Relaxed crystal structures

BaSnS2 (C2/c), relaxed in r2SCAN+rVV10:
{"group": "C2/c", "cell": {"a": 9.326, "b": 8.315, "c": 7.343, "beta": 125.45}, "sites": [["Ba", "4e", 0, 0.6294, 0.25], ["Sn", "4e", 0, 0.1231, 0.25], ["S", "8f", 0.206, 0.9256, 0.2412]]}

BaSnS2 (P21/c), relaxed in r2SCAN+rVV10:
{"group": "P2_1/c", "cell": {"a": 6.358, "b": 9.718, "c": 8.177, "beta": 116.92}, "sites": [["Ba", "4e", 0.0986, 0.124, 0.3191], ["Sn", "4e", 0.4901, 0.6222, 0.68], ["S", "4e", 0.2528, 0.6764, -0.0084], ["S", "4e", 0.2416, 0.0778, -0.0075]]}

CsSnS2 (C2), relaxed in r2SCAN+rVV10:
{"group": "C2", "cell": {"a": 7.829, "b": 11.577, "c": 6.647, "beta": 110.41}, "sites": [["Cs", "2a", 0, 0.391, 0], ["Cs", "2b", 0, 0.6775, 0.5], ["Sn", "2a", 0, 0.0368, 0], ["Sn", "2b", 0, 0.1049, 0.5], ["S", "4c", 0.2399, 0.141, 0.939], ["S", "4c", 0.1513, 0.9428, 0.343]]}

Ba2PbSn2S5 (P-1), relaxed in r2SCAN+rVV10:
{"group": "P-1", "cell": {"a": 6.156, "b": 15.045, "c": 6.127, "alpha": 81.59, "beta": 102.24, "gamma": 90.62}, "sites": [["Ba", "2i", -0.0006, 0.11, 0.207], ["Ba", "2i", 0.086, 0.321, 0.6707], ["Sn", "2i", 0.5201, 0.0893, 0.7731], ["Sn", "2i", 0.6022, 0.2743, 0.2572], ["Pb", "2i", 0.2871, 0.5102, 0.18], ["S", "2i", 0.5176, 0.1049, 0.3475], ["S", "2i", 0.1067, 0.1042, 0.7279], ["S", "2i", 0.6146, 0.2655, 0.8344], ["S", "2i", 0.2039, 0.3243, 0.1951], ["S", "2i", 0.2789, 0.5163, 0.6986]]}

Ba2PbSn2S5 (P-1), relaxed in r2SCAN+rVV10:
{"group": "P-1", "cell": {"a": 6.101, "b": 15.215, "c": 6.172, "alpha": 79.54, "beta": 101.36, "gamma": 88.51}, "sites": [["Ba", "2i", 0.0644, 0.088, 0.2309], ["Ba", "2i", 0.0972, 0.3298, 0.6746], ["Sn", "2i", 0.5503, 0.0982, 0.788], ["Pb", "2i", 0.6406, 0.274, 0.2523], ["Sn", "2i", 0.2622, 0.4954, 0.14], ["S", "2i", 0.5804, 0.0985, 0.3706], ["S", "2i", 0.133, 0.1177, 0.7285], ["S", "2i", 0.6276, 0.2646, 0.8061], ["S", "2i", 0.2076, 0.323, 0.1944], ["S", "2i", 0.3123, 0.516, 0.7242]]}

Ra2PbSn2S5 (P-1), relaxed in r2SCAN+rVV10:
{"group": "P-1", "cell": {"a": 6.257, "b": 15.29, "c": 6.281, "alpha": 80.74, "beta": 102.24, "gamma": 89.42}, "sites": [["Ra", "2i", 0.0179, 0.105, 0.2097], ["Ra", "2i", 0.0809, 0.3244, 0.6612], ["Sn", "2i", 0.5273, 0.0912, 0.7755], ["Sn", "2i", 0.6036, 0.2706, 0.2471], ["Pb", "2i", 0.285, 0.5052, 0.162], ["S", "2i", 0.5368, 0.1049, 0.3602], ["S", "2i", 0.1211, 0.1076, 0.7263], ["S", "2i", 0.615, 0.2601, 0.8364], ["S", "2i", 0.2103, 0.324, 0.1886], ["S", "2i", 0.2854, 0.517, 0.713]]}

Ra2PbSn2S5 (P-1), relaxed in r2SCAN+rVV10:
{"group": "P-1", "cell": {"a": 6.128, "b": 15.396, "c": 6.35, "alpha": 88.21, "beta": 99.5, "gamma": 96.34}, "sites": [["Ra", "2i", 0.0456, 0.1074, 0.2417], ["Ra", "2i", 0.1839, 0.3057, 0.7643], ["Sn", "2i", 0.5615, 0.0904, 0.7894], ["Sn", "2i", 0.6827, 0.2942, 0.3133], ["Pb", "2i", 0.2602, 0.5031, 0.2333], ["S", "2i", 0.5722, 0.1219, 0.3939], ["S", "2i", 0.1493, 0.097, 0.7584], ["S", "2i", 0.6931, 0.2583, 0.9192], ["S", "2i", 0.2771, 0.3241, 0.2739], ["S", "2i", 0.2024, 0.5118, 0.8035]]}

Ra2PbSn2S5 (Pc), relaxed in r2SCAN+rVV10:
{"group": "Pc", "cell": {"a": 15.654, "b": 6.38, "c": 6.345, "beta": 100.51}, "sites": [["Ra", "2a", 0.025, 0.255, 0.757], ["Ra", "2a", 0.4236, 0.2571, 0.0879], ["Sn", "2a", 0.2252, 0.2233, 0.3817], ["Sn", "2a", 0.6319, 0.2629, 0.6957], ["Pb", "2a", 0.8047, 0.2593, 0.2727], ["S", "2a", 0.0614, 0.2474, 0.2781], ["S", "2a", 0.2336, 0.1709, 0.7912], ["S", "2a", 0.4652, 0.2431, 0.6083], ["S", "2a", 0.6324, 0.3348, 0.1107], ["S", "2a", 0.8441, 0.3479, 0.8947]]}
